Relaxed crystal structures

Pd13Au3 (Amm2), relaxed in r2SCAN:
{"group": "Amm2", "cell": {"a": 7.91, "b": 7.886, "c": 7.925}, "sites": [["Pd", "2a", 0, 0, -0.0008], ["Pd", "2a", 0, 0, 0.4952], ["Pd", "2b", 0.5, 0, 0], ["Pd", "4c", 0.2485, 0, 0.2465], ["Pd", "4d", 0, 0.2464, 0.2477], ["Pd", "4e", 0.5, 0.2477, 0.2468], ["Pd", "8f", 0.2477, 0.2487, 0.9977], ["Au", "2b", 0.5, 0, 0.4949], ["Au", "4c", 0.248, 0, 0.7487]]}

Pd6As (P4/mmm), relaxed in r2SCAN:
{"group": "P4/mmm", "cell": {"a": 3.958, "c": 6.99}, "sites": [["Pd", "1a", 0, 0, 0], ["Pd", "1c", 0.5, 0.5, 0], ["Pd", "4i", 0, 0.5, 0.2873], ["As", "1b", 0, 0, 0.5]]}

Pd6Au5As (Cmmm), relaxed in r2SCAN:
{"group": "Cmmm", "cell": {"a": 4.036, "b": 48.395, "c": 4.029}, "sites": [["Au", "2b", 0.5, 0, 0], ["Au", "2d", 0, 0, 0.5], ["Pd", "4i", 0, 0.0422, 0], ["Au", "4j", 0, 0.4573, 0.5], ["Pd", "4j", 0, 0.0839, 0.5], ["Pd", "4i", 0, 0.4161, 0], ["As", "4i", 0, 0.114, 0], ["Pd", "4j", 0, 0.1442, 0.5], ["Pd", "4i", 0, 0.356, 0], ["Pd", "4i", 0, 0.186, 0], ["Au", "4j", 0, 0.3147, 0.5], ["Au", "4j", 0, 0.228, 0.5], ["Au", "4i", 0, 0.272, 0]]}
